Relaxed structures from a DFT study of N2O adsorbed on α-quartz SiO2(0001) with 9.7 geminal silanols per nm²

They can include metastable forms and reference structures, such as a clean host or a free molecule. Learned potentials proposed many of the starting structures, and made any amorphous part.

A slab (H28N2O85Si35), relaxed in r2SCAN+rVV10 with the first 56 atoms held:
150
Lattice="12.8783 0 0 -6.4392 11.153 0 0 0 26" pbc="T T F"
O 4.898 0.035 5
H 0.004 0.703 5.009
O 0.299 1.628 5
H 8.283 2.296 5.009
O 8.578 3.221 5
H 3.683 3.89 5.009
O 3.978 4.815 5
H -0.916 5.483 5.009
O -0.621 6.408 5
H 7.363 7.076 5.009
O 7.658 8.001 5
H 2.764 8.669 5.009
O 3.058 9.595 5
H -1.836 10.263 5.009
H 6.634 0.006 5.192
H 2.035 1.599 5.192
H 10.314 3.192 5.192
H 5.714 4.786 5.192
H 1.115 6.379 5.192
H -3.485 7.972 5.192
H 4.794 9.565 5.192
O 7.541 0.274 5.441
O 2.942 1.867 5.441
O -1.658 3.46 5.441
O 6.621 5.053 5.441
O 2.022 6.647 5.441
O -2.578 8.24 5.441
O 5.701 9.833 5.441
Si 4.106 0.968 6.098
Si -0.493 2.562 6.098
Si 7.786 4.155 6.098
Si 3.187 5.748 6.098
Si -1.413 7.341 6.098
Si 6.866 8.935 6.098
Si 2.267 10.528 6.098
O 9.677 0.513 6.697
O 5.077 2.107 6.697
O 0.478 3.7 6.697
O 8.757 5.293 6.697
O 4.157 6.887 6.697
O -0.442 8.48 6.697
O -5.042 10.073 6.697
O -0.869 1.538 7.291
O 7.41 3.131 7.291
O 2.81 4.724 7.291
O -1.789 6.317 7.291
O 6.49 7.911 7.291
O 1.891 9.504 7.291
O -2.709 11.097 7.291
Si 10.744 0.739 7.89
Si 6.144 2.333 7.89
Si 1.545 3.926 7.89
Si -3.054 5.519 7.89
Si 5.224 7.113 7.89
Si 0.625 8.706 7.89
Si -3.974 10.299 7.89
O 6.616 0.914 8.487
O 2.017 2.506 8.486
O 10.296 4.099 8.486
O 5.703 5.694 8.481
O 1.097 7.286 8.485
O -3.503 8.879 8.486
O 4.776 10.472 8.485
O 10.064 1.573 9.095
O 5.467 3.169 9.095
O 0.868 4.761 9.096
O 9.145 6.353 9.095
O 4.546 7.946 9.097
O -0.055 9.542 9.095
O -4.652 11.134 9.095
Si 1.747 1.475 9.7
Si 10.024 3.067 9.699
Si 5.431 4.664 9.696
Si 0.828 6.255 9.7
Si -3.774 7.847 9.699
Si 4.507 9.441 9.7
Si -0.093 11.035 9.701
O 4.897 0.094 10.381
O 0.295 1.683 10.376
O 8.571 3.275 10.374
O 3.977 4.878 10.363
O -0.624 6.463 10.376
O 7.652 8.053 10.375
O 3.055 9.647 10.377
O 7.49 0.116 10.82
O 2.889 1.713 10.82
O -1.714 3.301 10.82
O 6.57 4.901 10.818
O 1.971 6.495 10.819
O -2.631 8.084 10.819
O 5.65 9.678 10.818
Si 4.187 1.035 11.49
Si -0.415 2.622 11.486
Si 7.867 4.218 11.485
Si 3.269 5.808 11.48
Si -1.333 7.404 11.484
Si 6.947 8.996 11.484
Si 2.348 10.588 11.487
O 9.856 0.529 11.992
O 5.25 2.133 11.999
O 0.648 3.72 11.994
O 8.941 5.31 11.987
O 4.335 6.9 11.999
O -0.264 8.501 11.987
O -4.86 10.089 11.987
O 3.736 0.203 12.801
O -0.862 1.792 12.799
O 7.418 3.391 12.798
O 2.819 4.962 12.778
O -1.779 6.576 12.799
O 6.496 8.17 12.798
O 1.899 9.758 12.801
Si 10.766 0.888 13.286
Si 6.168 2.489 13.289
Si 1.572 4.067 13.281
Si -3.029 5.669 13.283
Si 5.249 7.262 13.289
Si 0.645 8.857 13.282
Si -3.951 10.445 13.283
O 6.911 1.234 13.992
O 2.297 2.813 13.996
O -2.285 4.42 13.994
O 6 6.02 14.003
O 1.378 7.599 13.994
O -3.208 9.196 13.993
O 5.066 10.793 14.001
H 0.962 6.726 14.145
H 6.5 0.369 14.185
H 1.887 1.943 14.176
H 10.184 3.553 14.185
H 5.583 5.163 14.222
H -3.617 8.328 14.183
H 4.659 9.922 14.185
O 1.56 0.184 14.292
H 8.888 1.595 14.284
O 9.842 1.789 14.292
H 4.303 3.202 14.32
O 5.258 3.387 14.308
H -0.304 4.78 14.279
O 0.651 4.972 14.293
H 7.97 6.369 14.283
O 8.924 6.565 14.29
H 3.367 7.972 14.26
O 4.321 8.165 14.291
H -1.229 9.556 14.291
O -0.275 9.755 14.292
H -5.833 11.141 14.283
O 3.302 5.429 15.735
N 2.507 5.903 16.471
N 1.75 6.355 17.168

A slab (H28N2O85Si35), relaxed in r2SCAN+rVV10 with the first 56 atoms held:
150
Lattice="12.8783 0 0 -6.4392 11.153 0 0 0 26" pbc="T T F"
O 4.898 0.035 5
H 0.004 0.703 5.009
O 0.299 1.628 5
H 8.283 2.296 5.009
O 8.578 3.221 5
H 3.683 3.89 5.009
O 3.978 4.815 5
H -0.916 5.483 5.009
O -0.621 6.408 5
H 7.363 7.076 5.009
O 7.658 8.001 5
H 2.764 8.669 5.009
O 3.058 9.595 5
H -1.836 10.263 5.009
H 6.634 0.006 5.192
H 2.035 1.599 5.192
H 10.314 3.192 5.192
H 5.714 4.786 5.192
H 1.115 6.379 5.192
H -3.485 7.972 5.192
H 4.794 9.565 5.192
O 7.541 0.274 5.441
O 2.942 1.867 5.441
O -1.658 3.46 5.441
O 6.621 5.053 5.441
O 2.022 6.647 5.441
O -2.578 8.24 5.441
O 5.701 9.833 5.441
Si 4.106 0.968 6.098
Si -0.493 2.562 6.098
Si 7.786 4.155 6.098
Si 3.187 5.748 6.098
Si -1.413 7.341 6.098
Si 6.866 8.935 6.098
Si 2.267 10.528 6.098
O 9.677 0.513 6.697
O 5.077 2.107 6.697
O 0.478 3.7 6.697
O 8.757 5.293 6.697
O 4.157 6.887 6.697
O -0.442 8.48 6.697
O -5.042 10.073 6.697
O -0.869 1.538 7.291
O 7.41 3.131 7.291
O 2.81 4.724 7.291
O -1.789 6.317 7.291
O 6.49 7.911 7.291
O 1.891 9.504 7.291
O -2.709 11.097 7.291
Si 10.744 0.739 7.89
Si 6.144 2.333 7.89
Si 1.545 3.926 7.89
Si -3.054 5.519 7.89
Si 5.224 7.113 7.89
Si 0.625 8.706 7.89
Si -3.974 10.299 7.89
O 6.616 0.914 8.487
O 2.016 2.506 8.486
O 10.296 4.099 8.486
O 5.703 5.693 8.48
O 1.097 7.286 8.485
O -3.502 8.879 8.485
O 4.776 10.472 8.485
O 10.064 1.573 9.095
O 5.467 3.169 9.095
O 0.868 4.761 9.096
O 9.145 6.353 9.095
O 4.546 7.946 9.097
O -0.055 9.542 9.095
O -4.652 11.134 9.095
Si 1.746 1.475 9.7
Si 10.023 3.067 9.698
Si 5.43 4.664 9.695
Si 0.828 6.255 9.7
Si -3.773 7.847 9.699
Si 4.506 9.441 9.7
Si -0.093 11.036 9.701
O 4.896 0.095 10.381
O 0.294 1.682 10.376
O 8.571 3.275 10.374
O 3.976 4.878 10.362
O -0.625 6.463 10.375
O 7.652 8.054 10.374
O 3.055 9.646 10.377
O 7.489 0.116 10.82
O 2.888 1.713 10.82
O -1.714 3.301 10.819
O 6.57 4.901 10.817
O 1.97 6.495 10.819
O -2.631 8.084 10.818
O 5.649 9.678 10.818
Si 4.186 1.035 11.49
Si -0.416 2.621 11.485
Si 7.867 4.218 11.484
Si 3.269 5.808 11.48
Si -1.333 7.404 11.484
Si 6.947 8.996 11.484
Si 2.348 10.588 11.487
O 9.856 0.529 11.991
O 5.25 2.134 11.998
O 0.649 3.719 11.991
O 8.94 5.311 11.986
O 4.335 6.9 11.998
O -0.263 8.5 11.987
O -4.86 10.09 11.986
O 3.735 0.203 12.8
O -0.863 1.792 12.799
O 7.417 3.392 12.798
O 2.819 4.962 12.778
O -1.78 6.576 12.798
O 6.496 8.17 12.797
O 1.899 9.758 12.801
Si 10.766 0.889 13.286
Si 6.167 2.49 13.289
Si 1.571 4.068 13.279
Si -3.03 5.669 13.282
Si 5.249 7.262 13.288
Si 0.644 8.858 13.283
Si -3.952 10.446 13.282
O 6.909 1.236 13.993
O 2.295 2.814 13.998
O -2.286 4.42 13.992
O 5.999 6.02 14.002
O 1.375 7.601 13.998
O -3.209 9.197 13.993
O 5.066 10.793 14.001
H 0.959 6.727 14.144
H 6.498 0.37 14.185
H 1.885 1.944 14.175
H 10.182 3.552 14.183
H 5.582 5.163 14.219
H -3.618 8.329 14.183
H 4.659 9.922 14.183
O 1.558 0.186 14.29
H 8.887 1.595 14.284
O 9.841 1.789 14.291
H 4.301 3.204 14.318
O 5.256 3.388 14.307
H -0.306 4.781 14.275
O 0.649 4.974 14.289
H 7.969 6.37 14.282
O 8.923 6.565 14.289
H 3.37 7.971 14.265
O 4.322 8.168 14.289
H -1.23 9.559 14.289
O -0.277 9.758 14.29
H -5.835 11.142 14.281
O 3.285 5.446 15.733
N 2.474 5.872 16.48
N 1.701 6.28 17.187

A slab (H28N2O85Si35), relaxed in r2SCAN+rVV10 with the first 56 atoms held:
150
Lattice="12.8783 0 0 -6.4392 11.153 0 0 0 26" pbc="T T F"
O 4.898 0.035 5
H 0.004 0.703 5.009
O 0.299 1.628 5
H 8.283 2.296 5.009
O 8.578 3.221 5
H 3.683 3.89 5.009
O 3.978 4.815 5
H -0.916 5.483 5.009
O -0.621 6.408 5
H 7.363 7.076 5.009
O 7.658 8.001 5
H 2.764 8.669 5.009
O 3.058 9.595 5
H -1.836 10.263 5.009
H 6.634 0.006 5.192
H 2.035 1.599 5.192
H 10.314 3.192 5.192
H 5.714 4.786 5.192
H 1.115 6.379 5.192
H -3.485 7.972 5.192
H 4.794 9.565 5.192
O 7.541 0.274 5.441
O 2.942 1.867 5.441
O -1.658 3.46 5.441
O 6.621 5.053 5.441
O 2.022 6.647 5.441
O -2.578 8.24 5.441
O 5.701 9.833 5.441
Si 4.106 0.968 6.098
Si -0.493 2.562 6.098
Si 7.786 4.155 6.098
Si 3.187 5.748 6.098
Si -1.413 7.341 6.098
Si 6.866 8.935 6.098
Si 2.267 10.528 6.098
O 9.677 0.513 6.697
O 5.077 2.107 6.697
O 0.478 3.7 6.697
O 8.757 5.293 6.697
O 4.157 6.887 6.697
O -0.442 8.48 6.697
O -5.042 10.073 6.697
O -0.869 1.538 7.291
O 7.41 3.131 7.291
O 2.81 4.724 7.291
O -1.789 6.317 7.291
O 6.49 7.911 7.291
O 1.891 9.504 7.291
O -2.709 11.097 7.291
Si 10.744 0.739 7.89
Si 6.144 2.333 7.89
Si 1.545 3.926 7.89
Si -3.054 5.519 7.89
Si 5.224 7.113 7.89
Si 0.625 8.706 7.89
Si -3.974 10.299 7.89
O 6.615 0.913 8.486
O 2.016 2.505 8.485
O 10.296 4.099 8.486
O 5.696 5.693 8.486
O 1.097 7.286 8.486
O -3.495 8.879 8.48
O 4.778 10.473 8.485
O 10.064 1.575 9.095
O 5.466 3.169 9.095
O 0.865 4.76 9.095
O 9.148 6.354 9.095
O 4.547 7.948 9.096
O -0.054 9.541 9.095
O -4.652 11.132 9.097
Si 1.747 1.474 9.699
Si 10.026 3.068 9.7
Si 5.427 4.662 9.7
Si 0.825 6.254 9.699
Si -3.768 7.85 9.695
Si 4.508 9.442 9.7
Si -0.095 11.034 9.699
O 4.892 0.087 10.375
O 0.296 1.68 10.377
O 8.576 3.281 10.38
O 3.975 4.871 10.378
O -0.628 6.462 10.374
O 7.656 8.064 10.362
O 3.055 9.65 10.374
O 7.487 0.118 10.819
O 2.89 1.713 10.817
O -1.709 3.303 10.819
O 6.569 4.9 10.819
O 1.966 6.488 10.82
O -2.629 8.087 10.818
O 5.65 9.681 10.819
Si 4.187 1.031 11.484
Si -0.411 2.623 11.486
Si 7.867 4.222 11.489
Si 3.264 5.809 11.487
Si -1.332 7.405 11.485
Si 6.949 8.994 11.479
Si 2.347 10.591 11.483
O 9.855 0.536 11.986
O 5.259 2.124 11.986
O 0.658 3.717 11.99
O 8.931 5.32 11.998
O 4.326 6.909 11.996
O -0.258 8.498 11.986
O -4.863 10.086 11.997
O 3.735 0.205 12.798
O -0.86 1.793 12.799
O 7.415 3.39 12.8
O 2.817 4.978 12.8
O -1.781 6.578 12.799
O 6.5 8.148 12.777
O 1.901 9.762 12.798
Si 10.764 0.891 13.28
Si 6.168 2.48 13.282
Si 1.567 4.075 13.285
Si -3.031 5.675 13.289
Si 5.253 7.255 13.282
Si 0.651 8.856 13.282
Si -3.949 10.448 13.287
O 6.911 1.23 13.992
O 2.305 2.825 13.999
O -2.287 4.421 13.991
O 5.978 6 13.996
O 1.393 7.607 13.993
O -3.196 9.207 13.999
O 5.061 10.785 13.987
H 4.645 9.913 14.143
H 0.604 0.008 14.248
H 6.502 0.362 14.182
H 1.897 1.956 14.185
H 10.18 3.555 14.185
H 5.567 5.131 14.177
H 0.984 6.74 14.184
H -3.614 8.352 14.221
O 1.558 0.195 14.291
H 8.891 1.589 14.29
O 9.844 1.786 14.292
H 4.286 3.175 14.282
O 5.239 3.372 14.291
H -0.311 4.78 14.284
O 0.643 4.975 14.291
H 7.983 6.387 14.321
O 8.938 6.572 14.308
H 3.38 7.971 14.283
O 4.335 8.162 14.296
H -1.229 9.557 14.28
O -0.275 9.753 14.288
O 7.001 8.615 15.726
N 6.242 9.159 16.451
N 5.519 9.677 17.138

A slab (H28N2O85Si35), relaxed in r2SCAN+rVV10 with the first 56 atoms held:
150
Lattice="12.8783 0 0 -6.4392 11.153 0 0 0 26" pbc="T T F"
O 4.898 0.035 5
H 0.004 0.703 5.009
O 0.299 1.628 5
H 8.283 2.296 5.009
O 8.578 3.221 5
H 3.683 3.89 5.009
O 3.978 4.815 5
H -0.916 5.483 5.009
O -0.621 6.408 5
H 7.363 7.076 5.009
O 7.658 8.001 5
H 2.764 8.669 5.009
O 3.058 9.595 5
H -1.836 10.263 5.009
H 6.634 0.006 5.192
H 2.035 1.599 5.192
H 10.314 3.192 5.192
H 5.714 4.786 5.192
H 1.115 6.379 5.192
H -3.485 7.972 5.192
H 4.794 9.565 5.192
O 7.541 0.274 5.441
O 2.942 1.867 5.441
O -1.658 3.46 5.441
O 6.621 5.053 5.441
O 2.022 6.647 5.441
O -2.578 8.24 5.441
O 5.701 9.833 5.441
Si 4.106 0.968 6.098
Si -0.493 2.562 6.098
Si 7.786 4.155 6.098
Si 3.187 5.748 6.098
Si -1.413 7.341 6.098
Si 6.866 8.935 6.098
Si 2.267 10.528 6.098
O 9.677 0.513 6.697
O 5.077 2.107 6.697
O 0.478 3.7 6.697
O 8.757 5.293 6.697
O 4.157 6.887 6.697
O -0.442 8.48 6.697
O -5.042 10.073 6.697
O -0.869 1.538 7.291
O 7.41 3.131 7.291
O 2.81 4.724 7.291
O -1.789 6.317 7.291
O 6.49 7.911 7.291
O 1.891 9.504 7.291
O -2.709 11.097 7.291
Si 10.744 0.739 7.89
Si 6.144 2.333 7.89
Si 1.545 3.926 7.89
Si -3.054 5.519 7.89
Si 5.224 7.113 7.89
Si 0.625 8.706 7.89
Si -3.974 10.299 7.89
O 6.621 0.913 8.481
O 2.015 2.505 8.483
O 10.295 4.099 8.486
O 5.695 5.692 8.485
O 1.096 7.286 8.485
O -3.503 8.879 8.486
O 4.778 10.473 8.486
O 10.066 1.574 9.096
O 5.466 3.167 9.097
O 0.867 4.761 9.096
O 9.147 6.354 9.096
O 4.545 7.947 9.095
O -0.052 9.541 9.096
O -4.651 11.134 9.097
Si 1.749 1.476 9.7
Si 10.028 3.068 9.701
Si 5.428 4.661 9.7
Si 0.829 6.255 9.7
Si -3.771 7.848 9.7
Si 4.508 9.441 9.7
Si -0.088 11.037 9.697
O 4.899 0.097 10.369
O 0.299 1.681 10.381
O 8.578 3.274 10.382
O 3.977 4.867 10.38
O -0.621 6.463 10.38
O 7.656 8.052 10.379
O 3.056 9.649 10.377
O 7.493 0.121 10.816
O 2.895 1.719 10.815
O -1.704 3.307 10.816
O 6.574 4.899 10.816
O 1.974 6.492 10.816
O -2.627 8.087 10.818
O 5.652 9.676 10.818
Si 4.191 1.034 11.48
Si -0.408 2.626 11.486
Si 7.868 4.217 11.488
Si 3.27 5.811 11.486
Si -1.329 7.407 11.487
Si 6.946 8.992 11.487
Si 2.35 10.593 11.485
O 9.861 0.534 11.988
O 5.258 2.126 11.997
O 0.662 3.721 11.991
O 8.938 5.314 11.991
O 4.339 6.907 11.989
O -0.262 8.504 11.992
O -4.863 10.086 11.994
O 3.737 0.193 12.781
O -0.862 1.803 12.801
O 7.415 3.393 12.802
O 2.818 4.988 12.801
O -1.782 6.582 12.801
O 6.497 8.167 12.802
O 1.9 9.766 12.799
Si 10.768 0.894 13.284
Si 6.169 2.484 13.291
Si 1.57 4.08 13.286
Si -3.032 5.676 13.285
Si 5.246 7.263 13.286
Si 0.653 8.858 13.285
Si -3.951 10.455 13.282
O 6.916 1.234 13.996
O 2.308 2.832 14.003
O -2.295 4.427 14.002
O 5.984 6.013 14
O 1.398 7.607 13.989
O -3.223 9.216 14.029
O 5.073 10.798 13.995
H 6.497 0.379 14.213
H 1.902 1.96 14.18
H 10.175 3.558 14.187
H 5.575 5.144 14.188
H 0.987 6.74 14.183
H -3.624 8.338 14.191
H 4.665 9.93 14.185
H 0.604 0.007 14.27
O 1.558 0.203 14.287
H 8.887 1.592 14.284
O 9.841 1.79 14.291
H 4.3 3.166 14.322
O 5.248 3.383 14.3
H -0.309 4.783 14.286
O 0.644 4.979 14.292
H 7.969 6.381 14.287
O 8.922 6.581 14.287
H 3.368 7.969 14.284
O 4.322 8.164 14.291
H -1.226 9.575 14.277
O -0.268 9.747 14.303
O 4.162 0.561 15.802
N -2.928 11.106 16.58
N -3.548 10.526 17.316
